Relaxed surfaces of Ti3Ge (P42/n)

Miller indices refer to the conventional cell with roughly a = 10.2 Å, c = 5.1 Å. A slab's termination, or an adsorbate's site, needn't be the most stable one. Unless it was free, the lattice is the bulk crystal's, which may come from another functional.

A (110) slab (8 Ge and 24 Ti atoms), relaxed in r2SCAN:
32
Lattice="5.1533 0 0 0 14.4657 0 0 0 20.4296" pbc="T T F"
Ti 3.98 3.321 7.641
Ge 0.254 5.415 7.564
Ti 1.175 10.553 7.641
Ge 4.902 12.647 7.564
Ti 2.803 5.891 7.765
Ti 2.352 13.124 7.764
Ti 0.084 0.723 7.993
Ti 5.072 7.956 7.993
Ge 2.675 1.185 8.26
Ge 2.481 8.417 8.26
Ti 1.387 3.418 8.895
Ti 3.77 10.65 8.895
Ti 1.267 6.557 9.946
Ti 3.889 13.79 9.945
Ti 4.064 4.978 10.056
Ti 1.092 12.211 10.056
Ti 4.064 2.254 10.373
Ti 1.092 9.487 10.373
Ti 1.267 0.676 10.484
Ti 3.889 7.909 10.484
Ti 1.387 3.815 11.534
Ti 3.77 11.048 11.534
Ge 2.675 6.048 12.17
Ge 2.481 13.281 12.17
Ti 0.084 6.51 12.437
Ti 5.072 13.742 12.436
Ti 2.803 1.342 12.665
Ti 2.352 8.575 12.665
Ti 3.98 3.912 12.788
Ti 1.175 11.145 12.788
Ge 0.254 1.818 12.865
Ge 4.902 9.051 12.866

A (110) slab with H added as an adsorbate (8 Ge, 1 H and 24 Ti atoms, net moment 1 μB), relaxed in r2SCAN with the first 16 atoms held:
33
Lattice="5.1533 0 0 0 14.4657 0 0 0 20.4296" pbc="T T F"
Ge 0.254 5.415 6.314
Ge 4.902 12.647 6.314
Ti 3.98 3.321 6.391
Ti 1.175 10.553 6.391
Ti 2.803 5.891 6.515
Ti 2.352 13.124 6.514
Ti 0.084 0.723 6.743
Ti 5.072 7.956 6.743
Ge 2.675 1.185 7.01
Ge 2.481 8.417 7.01
Ti 1.387 3.418 7.645
Ti 3.77 10.65 7.645
Ti 1.267 6.557 8.696
Ti 3.889 13.79 8.695
Ti 4.064 4.978 8.806
Ti 1.092 12.211 8.806
Ti 4.065 2.258 9.119
Ti 1.086 9.482 9.125
Ti 1.265 0.683 9.224
Ti 3.895 7.912 9.23
Ti 1.375 3.813 10.281
Ti 3.86 11.096 10.366
Ge 2.678 6.036 10.918
Ge 2.451 13.301 10.876
Ti 0.087 6.498 11.181
Ti 5.058 13.709 11.202
Ti 2.8 1.34 11.406
Ti 2.383 8.547 11.421
Ti 3.982 3.906 11.543
Ti 1.267 11.111 11.534
Ge 0.243 1.8 11.601
Ge 4.939 9.035 11.622
H 4.767 11.958 11.883

A (110) slab with N added as an adsorbate (8 Ge, 1 N and 24 Ti atoms, net moment 2.7 μB), relaxed in r2SCAN with the first 16 atoms held:
33
Lattice="5.1533 0 0 0 14.4657 0 0 0 20.4296" pbc="T T F"
Ge 0.254 5.415 6.314
Ge 4.902 12.647 6.314
Ti 3.98 3.321 6.391
Ti 1.175 10.553 6.391
Ti 2.803 5.891 6.515
Ti 2.352 13.124 6.514
Ti 0.084 0.723 6.743
Ti 5.072 7.956 6.743
Ge 2.675 1.185 7.01
Ge 2.481 8.417 7.01
Ti 1.387 3.418 7.645
Ti 3.77 10.65 7.645
Ti 1.267 6.557 8.696
Ti 3.889 13.79 8.695
Ti 4.064 4.978 8.806
Ti 1.092 12.211 8.806
Ti 4.05 2.255 9.131
Ti 1.09 9.518 9.121
Ti 1.254 0.707 9.214
Ti 3.912 7.904 9.208
Ti 1.368 3.814 10.278
Ti 3.868 11.116 10.471
Ge 2.393 13.337 10.828
Ge 2.688 6.038 10.894
Ti 0.101 6.461 11.18
Ti 4.999 13.757 11.299
Ti 2.772 1.355 11.428
Ti 2.44 8.544 11.362
Ti 3.961 3.92 11.55
Ge 0.23 1.838 11.625
Ge 5.002 8.984 11.572
Ti 1.255 11.156 11.795
N 4.83 12.022 11.966
